Relaxed structures from a DFT study of the etch step (*NH)3SiF + CH3F(g) → (*NH)2SiF2 + *NH(CH3) (CH3F breaking the Si-N back bond; NH in place of three of the site's O neighbours) on α-cristobalite SiO2(101) with 4.9 single silanols per nm²

They can include metastable forms and reference structures, such as a clean host or a free molecule. Learned potentials proposed many of the starting structures, and made any amorphous part.

A slab (FH18N3O60Si32), relaxed in r2SCAN+rVV10 with the first 40 atoms held:
114
Lattice="12.8567 0 0 -2.0524 12.6918 0 0 0 20" pbc="T T F"
H 7.08 2.814 6
H 3.353 5.987 6
H -0.375 9.16 6
H 8.755 12.333 6
H 1.73 0.184 6.474
H 10.859 3.357 6.474
H 7.132 6.53 6.474
H 3.405 9.703 6.474
O 5.86 1.102 7.332
O 2.133 4.275 7.332
O 11.262 7.448 7.332
O 7.535 10.621 7.332
Si 6.589 2.542 7.355
Si 2.862 5.715 7.355
Si -0.866 8.888 7.355
Si 8.264 12.061 7.355
Si 2.254 0.295 7.843
O 9.267 0.518 7.774
Si 11.383 3.467 7.843
O 5.539 3.691 7.774
Si 7.656 6.64 7.843
O 1.812 6.864 7.774
Si 3.929 9.813 7.843
O 10.941 10.037 7.774
O 0 2.816 7.898
O 9.129 5.989 7.898
O 5.402 9.162 7.898
O 1.675 12.335 7.898
Si 5.232 0.017 8.345
O 2.383 1.84 8.29
Si 1.505 3.19 8.345
O 11.512 5.013 8.29
Si 10.634 6.363 8.345
O 7.785 8.186 8.29
Si 6.907 9.536 8.345
O 4.058 11.358 8.29
O 7.806 2.577 8.414
O 4.078 5.75 8.414
O 0.351 8.923 8.414
O 9.481 12.096 8.414
Si 10.779 11.24 8.848
Si 9.102 1.715 8.857
O 10.407 2.671 8.864
Si 5.378 4.891 8.853
O 6.68 5.845 8.863
Si 1.649 8.064 8.853
O 2.952 9.025 8.872
O -0.772 12.191 8.864
O 5.239 0.644 9.828
O 1.561 3.887 9.797
O 10.658 7.009 9.823
O 6.91 10.151 9.834
O 1.447 7.493 10.35
O 10.578 10.676 10.347
O 8.909 1.131 10.354
O 5.2 4.302 10.35
O 0.23 2.168 11.201
Si 0.916 3.63 11.243
Si 4.593 0.451 11.295
O 9.18 5.386 11.251
Si 9.995 6.786 11.272
O 5.611 8.392 11.274
Si 6.262 9.886 11.296
H 4.17 10.816 11.259
O 1.874 11.657 11.321
O 3.481 1.609 11.54
O -0.155 4.784 11.586
O 9.011 8.014 11.62
N 5.064 11.025 11.692
Si 9.498 1.352 11.85
Si 5.704 4.458 11.882
Si 1.962 7.663 11.877
Si -1.747 10.878 11.861
O 11.003 0.785 12.009
O 3.435 7.037 12.046
O -0.278 10.228 12.025
O 7.184 3.847 12.1
O 9.618 2.943 12.159
O -1.557 12.438 12.243
Si 12.534 1.135 12.323
Si 8.725 4.273 12.345
O 5.785 5.998 12.329
O 2.091 9.224 12.285
O 2.082 3.702 12.367
O 11.167 6.778 12.39
Si 4.974 7.395 12.39
O 7.457 10.01 12.384
Si 1.246 10.596 12.386
N 5.77 0.599 12.513
Si 3.324 2.728 12.706
Si -0.375 5.905 12.74
O 4.69 3.592 12.816
O 0.913 6.88 12.831
Si 8.775 9.15 12.756
O 10.06 10.135 12.841
Si 5.055 12.281 12.84
H 5.906 1.538 12.873
N 8.546 0.487 12.962
H 9.034 0.323 13.835
O -0.146 1.824 13.792
O 8.925 4.891 13.839
O 5.047 8.049 13.866
O 1.336 11.237 13.881
O 2.925 2 14.111
H 0.752 1.787 14.154
H 9.833 4.885 14.171
O -0.726 5.172 14.152
H 5.911 8.279 14.223
O 8.436 8.46 14.187
H 3.303 1.129 14.277
H -0.352 4.297 14.3
F 4.869 11.666 14.308
H 8.834 7.608 14.389
H 2.136 11.052 14.382

A slab (FH18N3O60Si32), relaxed in r2SCAN+rVV10 with the first 40 atoms held:
114
Lattice="12.8567 0 0 -2.0524 12.6918 0 0 0 20" pbc="T T F"
H 7.08 2.814 6
H 3.353 5.987 6
H -0.375 9.16 6
H 8.755 12.333 6
H 1.73 0.184 6.474
H 10.859 3.357 6.474
H 7.132 6.53 6.474
H 3.405 9.703 6.474
O 5.86 1.102 7.332
O 2.133 4.275 7.332
O 11.262 7.448 7.332
O 7.535 10.621 7.332
Si 6.589 2.542 7.355
Si 2.862 5.715 7.355
Si -0.866 8.888 7.355
Si 8.264 12.061 7.355
Si 2.254 0.295 7.843
O 9.267 0.518 7.774
Si 11.383 3.467 7.843
O 5.539 3.691 7.774
Si 7.656 6.64 7.843
O 1.812 6.864 7.774
Si 3.929 9.813 7.843
O 10.941 10.037 7.774
O 0 2.816 7.898
O 9.129 5.989 7.898
O 5.402 9.162 7.898
O 1.675 12.335 7.898
Si 5.232 0.017 8.345
O 2.383 1.84 8.29
Si 1.505 3.19 8.345
O 11.512 5.013 8.29
Si 10.634 6.363 8.345
O 7.785 8.186 8.29
Si 6.907 9.536 8.345
O 4.058 11.358 8.29
O 7.806 2.577 8.414
O 4.078 5.75 8.414
O 0.351 8.923 8.414
O 9.481 12.096 8.414
Si 9.103 1.716 8.859
O 10.408 2.671 8.863
Si 5.378 4.892 8.853
O 6.68 5.846 8.862
Si 1.648 8.064 8.853
O 2.951 9.027 8.868
Si 10.779 11.239 8.85
O -0.772 12.191 8.863
O 5.247 0.619 9.839
O 1.558 3.891 9.795
O 10.653 7.02 9.818
O 6.923 10.15 9.831
O 1.447 7.493 10.349
O 10.58 10.679 10.35
O 8.909 1.141 10.361
O 5.203 4.305 10.351
H 4.477 11.261 10.818
O 0.21 2.192 11.205
Si 0.903 3.65 11.24
Si 4.564 0.464 11.301
O 9.145 5.434 11.25
Si 9.981 6.82 11.267
O 5.588 8.432 11.284
Si 6.26 9.915 11.29
O 1.807 11.694 11.327
O 3.484 1.655 11.517
O -0.163 4.812 11.573
O 9.01 8.06 11.609
N 5.117 11.133 11.593
Si 9.491 1.397 11.857
Si 5.7 4.484 11.884
Si 1.953 7.679 11.878
Si -1.76 10.896 11.869
O 10.987 0.812 12.031
O 9.63 2.995 12.122
O 7.178 3.87 12.113
O 3.425 7.054 12.058
O -0.301 10.237 12.06
O -1.569 12.46 12.231
Si 12.523 1.157 12.329
Si 8.72 4.309 12.342
O 5.782 6.028 12.311
O 2.073 9.241 12.276
O 2.068 3.725 12.367
O 11.153 6.8 12.386
Si 4.963 7.422 12.393
O 7.424 10.021 12.411
Si 1.231 10.611 12.395
N 5.746 0.614 12.516
Si 3.317 2.758 12.698
Si -0.389 5.925 12.732
H 5.906 1.565 12.834
O 4.679 3.628 12.819
O 0.899 6.899 12.831
Si 8.758 9.174 12.763
O 10.029 10.176 12.847
Si 5.062 12.323 12.806
N 8.506 0.598 12.987
O -0.142 1.839 13.799
O 8.936 4.909 13.839
H 8.948 0.502 13.894
O 5.043 8.062 13.875
O 1.345 11.241 13.894
O 2.92 2.015 14.095
O -0.746 5.186 14.139
H 0.76 1.802 14.151
H 9.849 4.907 14.158
H 5.909 8.296 14.227
O 8.434 8.465 14.188
F 4.914 11.6 14.223
H 3.322 1.157 14.271
H -0.358 4.319 14.295
H 8.85 7.622 14.387
H 2.145 11.032 14.385

A slab (FH18N3O60Si32), relaxed in r2SCAN+rVV10 with the first 40 atoms held:
114
Lattice="12.8567 0 0 -2.0524 12.6918 0 0 0 25" pbc="T T F"
H 7.08 2.814 6
H 3.353 5.987 6
H -0.375 9.16 6
H 8.755 12.333 6
H 1.73 0.184 6.474
H 10.859 3.357 6.474
H 7.132 6.53 6.474
H 3.405 9.703 6.474
O 5.86 1.102 7.332
O 2.133 4.275 7.332
O 11.262 7.448 7.332
O 7.535 10.621 7.332
Si 6.589 2.542 7.355
Si 2.862 5.715 7.355
Si -0.866 8.888 7.355
Si 8.264 12.061 7.355
Si 2.254 0.295 7.843
O 9.267 0.518 7.774
Si 11.383 3.467 7.843
O 5.539 3.691 7.774
Si 7.656 6.64 7.843
O 1.812 6.864 7.774
Si 3.929 9.813 7.843
O 10.941 10.037 7.774
O 0 2.816 7.898
O 9.129 5.989 7.898
O 5.402 9.162 7.898
O 1.675 12.335 7.898
Si 5.232 0.017 8.345
O 2.383 1.84 8.29
Si 1.505 3.19 8.345
O 11.512 5.013 8.29
Si 10.634 6.363 8.345
O 7.785 8.186 8.29
Si 6.907 9.536 8.345
O 4.058 11.358 8.29
O 7.806 2.577 8.414
O 4.078 5.75 8.414
O 0.351 8.923 8.414
O 9.481 12.096 8.414
Si 10.779 11.24 8.848
Si 9.103 1.715 8.856
O 10.407 2.671 8.864
Si 5.378 4.891 8.853
O 6.681 5.845 8.863
Si 1.649 8.064 8.853
O 2.952 9.025 8.872
O -0.772 12.191 8.864
O 5.239 0.645 9.827
O 1.561 3.887 9.797
O 10.657 7.009 9.823
O 6.91 10.152 9.834
O 10.577 10.676 10.346
O 8.909 1.131 10.354
O 5.2 4.301 10.351
O 1.448 7.494 10.351
O 0.231 2.169 11.203
Si 0.916 3.63 11.243
Si 4.594 0.452 11.295
O 9.181 5.385 11.253
Si 9.995 6.785 11.273
O 5.612 8.391 11.273
Si 6.262 9.886 11.295
H 4.167 10.811 11.265
O 1.874 11.658 11.322
O 3.482 1.611 11.539
O -0.153 4.785 11.588
O 9.012 8.014 11.621
N 5.063 11.023 11.692
Si 9.499 1.35 11.85
Si 5.704 4.458 11.883
Si 1.963 7.664 11.878
Si -1.746 10.878 11.86
O 11.004 0.784 12.008
O 3.436 7.039 12.048
O -0.278 10.228 12.024
O 7.184 3.846 12.1
O 9.617 2.941 12.16
O -1.556 12.437 12.243
Si 12.535 1.135 12.323
Si 8.725 4.272 12.346
O 5.785 5.997 12.329
O 2.092 9.226 12.286
O 2.083 3.702 12.368
O 11.168 6.779 12.391
Si 4.975 7.395 12.39
O 7.457 10.01 12.384
Si 1.246 10.598 12.386
N 5.772 0.602 12.51
Si 3.324 2.727 12.707
Si -0.374 5.906 12.741
O 4.691 3.592 12.817
O 0.914 6.881 12.832
Si 8.774 9.15 12.756
O 10.06 10.135 12.84
Si 5.054 12.281 12.84
H 5.912 1.542 12.866
N 8.547 0.484 12.961
H 9.038 0.314 13.832
O -0.146 1.82 13.794
O 8.924 4.888 13.84
O 5.052 8.05 13.865
O 1.335 11.24 13.882
O 2.925 1.998 14.111
H 0.753 1.786 14.153
H 9.832 4.882 14.173
O -0.725 5.175 14.154
H 5.919 8.275 14.221
O 8.433 8.462 14.188
H 3.302 1.126 14.274
H -0.344 4.303 14.308
F 4.866 11.667 14.308
H 8.845 7.62 14.4
H 2.128 11.04 14.389

A slab (CF2H21N3O60Si32), relaxed in r2SCAN+rVV10 with the first 40 atoms held:
119
Lattice="12.8567 0 0 -2.0524 12.6918 0 0 0 25" pbc="T T F"
H 7.08 2.814 6
H 3.353 5.987 6
H -0.375 9.16 6
H 8.755 12.333 6
H 1.73 0.184 6.474
H 10.859 3.357 6.474
H 7.132 6.53 6.474
H 3.405 9.703 6.474
O 5.86 1.102 7.332
O 2.133 4.275 7.332
O 11.262 7.448 7.332
O 7.535 10.621 7.332
Si 6.589 2.542 7.355
Si 2.862 5.715 7.355
Si -0.866 8.888 7.355
Si 8.264 12.061 7.355
Si 2.254 0.295 7.843
O 9.267 0.518 7.774
Si 11.383 3.467 7.843
O 5.539 3.691 7.774
Si 7.656 6.64 7.843
O 1.812 6.864 7.774
Si 3.929 9.813 7.843
O 10.941 10.037 7.774
O 0 2.816 7.898
O 9.129 5.989 7.898
O 5.402 9.162 7.898
O 1.675 12.335 7.898
Si 5.232 0.017 8.345
O 2.383 1.84 8.29
Si 1.505 3.19 8.345
O 11.512 5.013 8.29
Si 10.634 6.363 8.345
O 7.785 8.186 8.29
Si 6.907 9.536 8.345
O 4.058 11.358 8.29
O 7.806 2.577 8.414
O 4.078 5.75 8.414
O 0.351 8.923 8.414
O 9.481 12.096 8.414
Si 5.379 4.893 8.849
Si 10.779 11.238 8.847
Si 9.103 1.714 8.856
O 10.406 2.672 8.865
O 6.682 5.845 8.864
Si 1.648 8.064 8.851
O 2.953 9.025 8.872
O -0.773 12.191 8.863
O 5.231 0.636 9.84
O 1.565 3.882 9.798
O 10.644 7.003 9.827
O 6.932 10.161 9.828
O 5.197 4.312 10.348
O 1.445 7.482 10.342
O 10.577 10.656 10.336
O 8.912 1.119 10.35
O 0.235 2.153 11.196
Si 0.927 3.61 11.245
O 5.635 8.361 11.214
Si 4.601 0.421 11.316
O 9.247 5.371 11.32
Si 10.031 6.788 11.303
Si 6.297 9.851 11.281
H 4.183 10.761 11.265
O 1.885 11.627 11.312
O 3.508 1.581 11.626
O -0.138 4.764 11.603
O 9.031 8 11.665
N 5.076 10.955 11.707
Si 9.521 1.316 11.841
Si -1.718 10.849 11.84
Si 5.737 4.45 11.865
Si 1.99 7.644 11.858
O 11.026 0.743 11.983
O 7.211 3.82 12.044
O 3.472 7.019 11.989
O -0.264 10.16 11.978
O 9.634 2.902 12.168
O -1.51 12.412 12.201
Si 12.56 1.094 12.302
O 5.824 5.984 12.346
Si 5.009 7.375 12.34
O 2.124 9.203 12.273
O 2.097 3.669 12.362
Si 8.745 4.235 12.36
O 11.235 6.798 12.383
O 7.47 9.964 12.387
Si 1.246 10.564 12.371
N 5.786 0.513 12.537
Si 3.359 2.746 12.752
O 4.732 3.605 12.819
Si -0.334 5.898 12.751
O 0.975 6.847 12.833
Si 8.815 9.149 12.796
O 10.088 10.144 12.841
Si 5.091 12.222 12.841
N 8.583 0.43 12.956
H 5.816 1.385 13.054
H 9.128 0.173 13.772
O -0.131 1.757 13.784
O 5.224 8.004 13.825
O 8.83 4.769 13.891
O 1.258 11.172 13.871
H 4.885 8.887 14.007
H 0.729 1.638 14.208
O 3.023 2.133 14.216
H 9.696 5.042 14.217
O -0.684 5.184 14.169
H 2.025 11.678 14.152
H -0.337 4.298 14.313
O 8.653 8.527 14.279
F 4.945 11.579 14.308
H 7.812 8.103 14.475
H 3.771 1.984 14.807
H 7.48 2.529 14.848
H 6.244 3.802 15.082
F 5.615 1.881 15.316
C 6.632 2.854 15.447
H 6.898 2.914 16.5

A slab (CF2H21N3O60Si32), relaxed in r2SCAN+rVV10 with the first 40 atoms held:
119
Lattice="12.8567 0 0 -2.0524 12.6918 0 0 0 25" pbc="T T F"
H 7.08 2.814 6
H 3.353 5.987 6
H -0.375 9.16 6
H 8.755 12.333 6
H 1.73 0.184 6.474
H 10.859 3.357 6.474
H 7.132 6.53 6.474
H 3.405 9.703 6.474
O 5.86 1.102 7.332
O 2.133 4.275 7.332
O 11.262 7.448 7.332
O 7.535 10.621 7.332
Si 6.589 2.542 7.355
Si 2.862 5.715 7.355
Si -0.866 8.888 7.355
Si 8.264 12.061 7.355
Si 2.254 0.295 7.843
O 9.267 0.518 7.774
Si 11.383 3.467 7.843
O 5.539 3.691 7.774
Si 7.656 6.64 7.843
O 1.812 6.864 7.774
Si 3.929 9.813 7.843
O 10.941 10.037 7.774
O 0 2.816 7.898
O 9.129 5.989 7.898
O 5.402 9.162 7.898
O 1.675 12.335 7.898
Si 5.232 0.017 8.345
O 2.383 1.84 8.29
Si 1.505 3.19 8.345
O 11.512 5.013 8.29
Si 10.634 6.363 8.345
O 7.785 8.186 8.29
Si 6.907 9.536 8.345
O 4.058 11.358 8.29
O 7.806 2.577 8.414
O 4.078 5.75 8.414
O 0.351 8.923 8.414
O 9.481 12.096 8.414
Si 5.38 4.892 8.849
Si 10.779 11.239 8.847
Si 9.103 1.714 8.856
O 10.406 2.672 8.863
O 6.681 5.847 8.863
Si 1.649 8.063 8.851
O 2.952 9.026 8.871
O -0.773 12.193 8.864
O 5.212 0.643 9.835
O 1.557 3.89 9.795
O 10.655 7.008 9.825
O 6.918 10.162 9.829
O 8.916 1.118 10.349
O 5.215 4.295 10.343
O 1.459 7.468 10.339
O 10.58 10.663 10.34
O 0.212 2.186 11.205
Si 0.905 3.642 11.239
Si 4.578 0.468 11.316
O 9.192 5.403 11.286
Si 10.003 6.804 11.282
O 5.601 8.415 11.257
Si 6.26 9.904 11.286
H 4.162 10.817 11.28
O 1.84 11.682 11.337
O 3.49 1.641 11.604
O -0.159 4.807 11.577
O 9.021 8.035 11.626
N 5.066 11.043 11.682
Si 9.513 1.341 11.841
Si -1.733 10.874 11.85
Si 5.73 4.478 11.866
Si 1.982 7.664 11.861
O 11.015 0.769 12.01
O 3.452 7.031 12.049
O -0.281 10.197 12.024
O 9.637 2.937 12.125
O 7.199 3.85 12.109
O 2.114 9.234 12.22
O -1.53 12.438 12.203
Si 12.548 1.125 12.315
Si 8.745 4.26 12.347
O 5.83 6.023 12.286
O 2.064 3.719 12.366
O 11.178 6.804 12.398
Si 4.991 7.404 12.372
O 7.449 10.018 12.383
Si 1.242 10.587 12.383
N 5.772 0.59 12.516
Si 3.333 2.795 12.739
Si -0.362 5.927 12.734
O 4.697 3.665 12.819
O 0.931 6.894 12.826
Si 8.776 9.177 12.753
O 10.058 10.162 12.839
Si 5.063 12.29 12.84
N 8.561 0.488 12.962
H 5.789 1.446 13.06
H 9.071 0.285 13.814
O -0.123 1.783 13.796
O 8.943 4.814 13.868
O 5.084 8.038 13.857
O 1.298 11.147 13.902
O -0.714 5.195 14.149
H 0.76 1.699 14.183
O 2.971 2.179 14.198
H 9.86 4.853 14.173
H 5.953 8.293 14.188
O 8.43 8.504 14.193
H -0.284 4.352 14.325
H 2.164 11.283 14.297
F 4.886 11.674 14.309
H 8.963 7.762 14.49
H 3.704 1.837 14.723
H 6.983 3.488 15.025
F 5.624 1.989 15.224
H 5.339 3.975 15.54
C 6.13 3.235 15.651
H 6.426 3.128 16.693

A slab (CF2H21N3O60Si32), relaxed in r2SCAN+rVV10 with the first 40 atoms held:
119
Lattice="12.8567 0 0 -2.0524 12.6918 0 0 0 25" pbc="T T F"
H 7.08 2.814 6
H 3.353 5.987 6
H -0.375 9.16 6
H 8.755 12.333 6
H 1.73 0.184 6.474
H 10.859 3.357 6.474
H 7.132 6.53 6.474
H 3.405 9.703 6.474
O 5.86 1.102 7.332
O 2.133 4.275 7.332
O 11.262 7.448 7.332
O 7.535 10.621 7.332
Si 6.589 2.542 7.355
Si 2.862 5.715 7.355
Si -0.866 8.888 7.355
Si 8.264 12.061 7.355
Si 2.254 0.295 7.843
O 9.267 0.518 7.774
Si 11.383 3.467 7.843
O 5.539 3.691 7.774
Si 7.656 6.64 7.843
O 1.812 6.864 7.774
Si 3.929 9.813 7.843
O 10.941 10.037 7.774
O 0 2.816 7.898
O 9.129 5.989 7.898
O 5.402 9.162 7.898
O 1.675 12.335 7.898
Si 5.232 0.017 8.345
O 2.383 1.84 8.29
Si 1.505 3.19 8.345
O 11.512 5.013 8.29
Si 10.634 6.363 8.345
O 7.785 8.186 8.29
Si 6.907 9.536 8.345
O 4.058 11.358 8.29
O 7.806 2.577 8.414
O 4.078 5.75 8.414
O 0.351 8.923 8.414
O 9.481 12.096 8.414
Si 10.779 11.24 8.843
Si 9.105 1.715 8.856
O 10.407 2.673 8.864
Si 5.377 4.892 8.856
O 6.682 5.843 8.864
Si 1.647 8.063 8.85
O 2.951 9.026 8.874
O -0.77 12.19 8.865
O 5.21 0.623 9.844
O 1.57 3.909 9.78
O 10.652 7.001 9.828
O 6.939 10.159 9.83
O 1.437 7.485 10.342
O 10.57 10.664 10.334
O 8.932 1.121 10.353
O 5.195 4.319 10.362
O 0.323 2.129 11.176
Si 0.961 3.611 11.232
O 5.655 8.348 11.211
O 9.245 5.36 11.304
Si 10.04 6.77 11.302
Si 6.317 9.837 11.287
H 4.214 10.778 11.261
Si 4.649 0.436 11.354
O 1.961 11.631 11.432
O -0.142 4.724 11.604
O 3.537 1.573 11.667
O 9.049 7.986 11.674
N 5.1 10.94 11.727
Si 9.563 1.323 11.836
Si -1.704 10.848 11.828
Si 5.739 4.449 11.884
Si 1.99 7.616 11.857
O -0.242 10.16 11.933
O 11.078 0.774 11.964
O 7.214 3.814 12.04
O 3.478 7.005 11.959
O 9.646 2.907 12.17
O -1.486 12.401 12.218
Si 12.613 1.104 12.296
O 2.15 3.712 12.318
Si 5.009 7.372 12.336
O 2.113 9.167 12.313
Si 8.747 4.233 12.36
O 5.824 5.982 12.367
O 11.245 6.769 12.381
O 7.496 9.948 12.388
Si 1.258 10.539 12.398
N 5.903 0.591 12.496
Si -0.331 5.859 12.75
H 6.077 1.54 12.809
Si 3.367 2.755 12.773
O 0.982 6.807 12.828
Si 8.842 9.138 12.801
O 10.121 10.132 12.84
Si 5.147 12.232 12.833
N 8.656 0.407 12.948
O 4.754 3.59 12.851
H 9.212 0.134 13.751
O -0.074 1.789 13.766
O 5.182 8.028 13.814
O 8.834 4.791 13.878
H 4.889 8.935 13.948
O 1.31 11.168 13.897
H 0.827 1.785 14.128
O 2.891 2.173 14.204
H 9.707 5.01 14.225
O -0.67 5.147 14.172
H -0.373 4.237 14.284
O 8.702 8.535 14.293
F 5 11.586 14.301
H 7.899 8.044 14.492
H 0.823 10.717 14.589
H 3.485 1.961 14.94
H 2.915 12.657 15.193
H 6.266 1.095 15.7
C 5.365 0.567 16.006
F 4.395 1.535 16.348
H 3.503 12.653 16.89

A slab (CF2H21N3O60Si32), relaxed in r2SCAN+rVV10 with the first 40 atoms held:
119
Lattice="12.8567 0 0 -2.0524 12.6918 0 0 0 25" pbc="T T F"
H 7.08 2.814 6
H 3.353 5.987 6
H -0.375 9.16 6
H 8.755 12.333 6
H 1.73 0.184 6.474
H 10.859 3.357 6.474
H 7.132 6.53 6.474
H 3.405 9.703 6.474
O 5.86 1.102 7.332
O 2.133 4.275 7.332
O 11.262 7.448 7.332
O 7.535 10.621 7.332
Si 6.589 2.542 7.355
Si 2.862 5.715 7.355
Si -0.866 8.888 7.355
Si 8.264 12.061 7.355
Si 2.254 0.295 7.843
O 9.267 0.518 7.774
Si 11.383 3.467 7.843
O 5.539 3.691 7.774
Si 7.656 6.64 7.843
O 1.812 6.864 7.774
Si 3.929 9.813 7.843
O 10.941 10.037 7.774
O 0 2.816 7.898
O 9.129 5.989 7.898
O 5.402 9.162 7.898
O 1.675 12.335 7.898
Si 5.232 0.017 8.345
O 2.383 1.84 8.29
Si 1.505 3.19 8.345
O 11.512 5.013 8.29
Si 10.634 6.363 8.345
O 7.785 8.186 8.29
Si 6.907 9.536 8.345
O 4.058 11.358 8.29
O 7.806 2.577 8.414
O 4.078 5.75 8.414
O 0.351 8.923 8.414
O 9.481 12.096 8.414
Si 5.379 4.893 8.85
Si 1.648 8.064 8.85
Si 10.78 11.239 8.848
Si 9.103 1.714 8.856
O 10.406 2.671 8.865
O 6.682 5.845 8.865
O 2.953 9.025 8.873
O -0.773 12.193 8.863
O 5.229 0.636 9.84
O 1.561 3.885 9.796
O 10.644 7.005 9.826
O 6.935 10.159 9.829
O 8.909 1.119 10.35
O 1.442 7.48 10.34
O 10.585 10.66 10.339
O 5.198 4.314 10.35
O 0.225 2.159 11.193
Si 0.918 3.616 11.241
O 5.626 8.364 11.213
H 4.191 10.787 11.227
Si 4.588 0.421 11.312
O 9.234 5.38 11.316
Si 10.024 6.795 11.3
Si 6.292 9.852 11.28
O 1.864 11.63 11.297
O 3.5 1.586 11.62
O -0.146 4.772 11.596
O 9.028 8.011 11.659
N 5.075 10.965 11.693
Si 9.512 1.323 11.842
Si -1.725 10.859 11.849
Si 5.731 4.454 11.871
Si 1.983 7.646 11.857
O 11.016 0.749 11.988
O 3.464 7.02 11.991
O -0.272 10.173 12.008
O 7.205 3.827 12.06
O 9.63 2.911 12.159
O -1.52 12.423 12.206
Si 12.549 1.105 12.304
Si 5.001 7.38 12.342
O 2.118 9.207 12.263
O 2.088 3.678 12.357
Si 8.742 4.243 12.359
O 5.813 5.988 12.352
O 11.226 6.802 12.383
O 7.458 9.963 12.392
Si 1.246 10.57 12.372
N 5.767 0.503 12.539
Si 3.346 2.75 12.746
Si -0.343 5.901 12.747
O 4.721 3.606 12.818
O 0.966 6.851 12.831
Si 8.808 9.153 12.796
O 10.074 10.157 12.842
Si 5.083 12.225 12.835
N 8.566 0.445 12.956
H 5.786 1.362 13.076
H 9.094 0.221 13.793
O -0.14 1.777 13.781
O 5.213 8.015 13.825
O 8.841 4.779 13.888
O 1.298 11.181 13.87
H 4.889 8.904 13.997
H 0.727 1.672 14.196
O 2.991 2.142 14.209
H 9.711 5.044 14.211
O -0.69 5.18 14.163
H 2.112 11.609 14.151
H -0.361 4.284 14.292
O 8.652 8.525 14.277
F 4.937 11.569 14.296
H 7.815 8.095 14.474
H 3.734 1.904 14.776
H 7.254 2.921 14.812
F 5.595 1.848 15.282
H 5.834 3.864 15.354
C 6.426 2.966 15.516
H 6.779 2.903 16.542

A slab (CF2H21N3O60Si32), relaxed in r2SCAN+rVV10 with the first 40 atoms held:
119
Lattice="12.8567 0 0 -2.0524 12.6918 0 0 0 25" pbc="T T F"
H 7.08 2.814 6
H 3.353 5.987 6
H -0.375 9.16 6
H 8.755 12.333 6
H 1.73 0.184 6.474
H 10.859 3.357 6.474
H 7.132 6.53 6.474
H 3.405 9.703 6.474
O 5.86 1.102 7.332
O 2.133 4.275 7.332
O 11.262 7.448 7.332
O 7.535 10.621 7.332
Si 6.589 2.542 7.355
Si 2.862 5.715 7.355
Si -0.866 8.888 7.355
Si 8.264 12.061 7.355
Si 2.254 0.295 7.843
O 9.267 0.518 7.774
Si 11.383 3.467 7.843
O 5.539 3.691 7.774
Si 7.656 6.64 7.843
O 1.812 6.864 7.774
Si 3.929 9.813 7.843
O 10.941 10.037 7.774
O 0 2.816 7.898
O 9.129 5.989 7.898
O 5.402 9.162 7.898
O 1.675 12.335 7.898
Si 5.232 0.017 8.345
O 2.383 1.84 8.29
Si 1.505 3.19 8.345
O 11.512 5.013 8.29
Si 10.634 6.363 8.345
O 7.785 8.186 8.29
Si 6.907 9.536 8.345
O 4.058 11.358 8.29
O 7.806 2.577 8.414
O 4.078 5.75 8.414
O 0.351 8.923 8.414
O 9.481 12.096 8.414
Si 1.643 8.059 8.85
Si 10.773 11.238 8.847
Si 9.103 1.718 8.853
O 10.409 2.667 8.864
Si 5.375 4.894 8.851
O 6.678 5.846 8.862
O 2.95 9.016 8.866
O -0.771 12.183 8.864
O 1.598 3.921 9.776
O 10.7 7.046 9.802
O 5.264 0.57 9.876
O 6.959 10.113 9.853
O 5.185 4.312 10.348
O 1.4 7.441 10.32
O 10.492 10.702 10.339
O 8.901 1.154 10.368
H 5.545 12.011 10.967
O 0.383 2.113 11.129
O 9.094 5.512 11.147
Si 0.98 3.608 11.22
Si 10.022 6.834 11.243
Si 4.577 0.371 11.338
Si 6.335 9.89 11.329
O 5.488 8.505 11.367
O 1.804 11.614 11.37
O 3.542 1.607 11.54
O -0.171 4.674 11.577
O 9.104 8.093 11.618
N 5.391 11.267 11.641
O 11.063 0.864 11.831
Si 9.591 1.529 11.8
Si 1.902 7.581 11.85
Si 11.078 10.877 11.834
Si 5.708 4.484 11.87
O -0.349 10.151 11.878
O 9.704 3.129 11.976
O 7.2 3.879 12.041
O 3.397 6.992 11.978
Si 12.591 1.136 12.241
Si 8.724 4.388 12.246
O -1.532 12.425 12.231
O 2.144 3.711 12.341
O 5.777 6.033 12.309
O 1.951 9.123 12.294
O 11.171 6.687 12.365
Si 4.905 7.392 12.396
Si 1.141 10.513 12.37
O 7.465 9.867 12.487
N 5.668 0.434 12.674
Si 3.373 2.728 12.703
Si -0.393 5.793 12.731
O 4.736 3.599 12.825
O 0.908 6.745 12.816
Si 8.858 9.129 12.839
H 6.079 1.343 12.863
O 10.054 10.213 12.884
Si 4.625 11.806 13.041
N 8.72 0.896 13.135
H 9.147 0.019 13.413
F 3.682 10.562 13.467
O -0.161 1.863 13.703
O 8.884 4.972 13.749
O 5.04 7.911 13.927
O 1.036 11.119 13.879
H 0.713 1.812 14.117
O 2.948 2.015 14.106
O -0.754 5.057 14.135
H 9.778 5.145 14.072
H 4.599 8.737 14.145
H 7.83 2.522 14.16
H -0.504 4.128 14.209
H 3.335 1.15 14.283
C 8.575 1.747 14.336
O 8.814 8.426 14.29
H 1.787 10.925 14.445
F 5.381 11.826 14.443
H 8.103 7.806 14.472
H 9.506 2.24 14.632
H 8.233 1.135 15.165
